Relaxed crystal structures

Ca2AlSbO6 (P21/c), relaxed in r2SCAN+rVV10:
{"group": "P2_1/n", "cell": {"a": 5.341, "b": 5.403, "c": 7.581, "beta": 89.86}, "sites": [["Ca", "4e", 0.9913, 0.0395, 0.2493], ["Al", "2c", 0, 0.5, 0], ["Sb", "2b", 0.5, 0, 0], ["O", "4e", 0.0765, 0.4818, 0.2456], ["O", "4e", 0.7136, 0.293, 0.0398], ["O", "4e", 0.2055, 0.2146, 0.96]]}

Ca2GaSbO6 (P21/c), relaxed in r2SCAN+rVV10:
{"group": "P2_1/n", "cell": {"a": 5.388, "b": 5.496, "c": 7.667, "beta": 89.81}, "sites": [["Ca", "4e", 0.9886, 0.0478, 0.2492], ["Ga", "2c", 0, 0.5, 0], ["Sb", "2b", 0.5, 0, 0], ["O", "4e", 0.0875, 0.4748, 0.2498], ["O", "4e", 0.7032, 0.2934, 0.046], ["O", "4e", 0.2043, 0.2056, 0.955]]}

Mg2GaSbO6 (R3), relaxed in r2SCAN+rVV10:
{"group": "R3", "cell": {"a": 5.103, "c": 13.897}, "sites": [["Mg", "3a", 0, 0, 0.36], ["Mg", "3a", 0, 0, 0.6457], ["Ga", "3a", 0, 0, 0.1519], ["Sb", "3a", 0, 0, 0.8523], ["O", "9b", 0.3107, 0.015, 0.252], ["O", "9b", 0.6912, 0.9865, 0.7581]]}

Mg2InSbO6 (R3), relaxed in r2SCAN+rVV10:
{"group": "R3", "cell": {"a": 5.274, "c": 13.917}, "sites": [["Mg", "3a", 0, 0, 0.362], ["Mg", "3a", 0, 0, 0.6491], ["In", "3a", 0, 0, 0.1472], ["Sb", "3a", 0, 0, 0.8578], ["O", "9b", 0.3243, 0.0253, 0.2595], ["O", "9b", 0.7219, 1.0197, 0.7614]]}

Mg2GaSbO6 (R3), relaxed in r2SCAN+rVV10:
{"group": "R3", "cell": {"a": 5.114, "c": 13.635}, "sites": [["Mg", "3a", 0, 0, 0], ["Mg", "3a", 0, 0, 0.4972], ["Ga", "3a", 0, 0, 0.2115], ["Sb", "3a", 0, 0, 0.7058], ["O", "9b", -0.0186, 0.6901, 0.6084], ["O", "9b", 0.0424, 0.3549, 0.7747]]}

CaYZnSbO6 (Pc), relaxed in r2SCAN+rVV10:
{"group": "Pn", "cell": {"a": 5.392, "b": 5.658, "c": 7.724, "beta": 89.24}, "sites": [["Ca", "2a", 0.986, 0.8058, 0.25], ["Y", "2a", 0.0217, 0.6796, 0.7532], ["Zn", "2a", 0.0032, 0.2424, 0], ["Sb", "2a", 0.5016, 0.7565, -0.0003], ["O", "2a", 0.1219, 0.2078, 0.2564], ["O", "2a", 0.8991, 0.2932, 0.7435], ["O", "2a", 0.6765, 0.0538, 0.0594], ["O", "2a", 0.308, 0.468, 0.9392], ["O", "2a", 0.198, 0.9365, 0.9425], ["O", "2a", 0.795, 0.5577, 0.0494]]}

NaYGaSbO6 (Pc), relaxed in r2SCAN+rVV10:
{"group": "Pn", "cell": {"a": 5.32, "b": 5.51, "c": 7.604, "beta": 89.71}, "sites": [["Na", "2a", 0.986, 0.7887, 0.25], ["Y", "2a", 0.0118, 0.6809, 0.7505], ["Ga", "2a", -0.0028, 0.2394, -0.0018], ["Sb", "2a", 0.4957, 0.7624, -0.001], ["O", "2a", 0.1014, 0.2204, 0.2479], ["O", "2a", 0.9083, 0.2795, 0.7494], ["O", "2a", 0.6843, 0.0604, 0.0511], ["O", "2a", 0.2867, 0.4664, 0.9515], ["O", "2a", 0.1877, 0.947, 0.944], ["O", "2a", 0.787, 0.5448, 0.0427]]}

Ca2GaSbO6 (R3), relaxed in r2SCAN+rVV10:
{"group": "R3", "cell": {"a": 5.329, "c": 15.152}, "sites": [["Ca", "3a", 0, 0, 0.364], ["Ca", "3a", 0, 0, 0.6374], ["Ga", "3a", 0, 0, 0.1573], ["Sb", "3a", 0, 0, 0.8448], ["O", "9b", 0.3212, 0.0472, 0.2441], ["O", "9b", 0.6831, 0.9578, 0.7622]]}

Ca2GaSbO6 (R-3), relaxed in r2SCAN+rVV10:
{"group": "R-3", "cell": {"a": 5.475, "c": 13.186}, "sites": [["Ca", "6c", 0, 0, 0.2493], ["Ga", "3a", 0, 0, 0], ["Sb", "3b", 0, 0, 0.5], ["O", "18f", 0.0007, 0.4227, 0.2504]]}
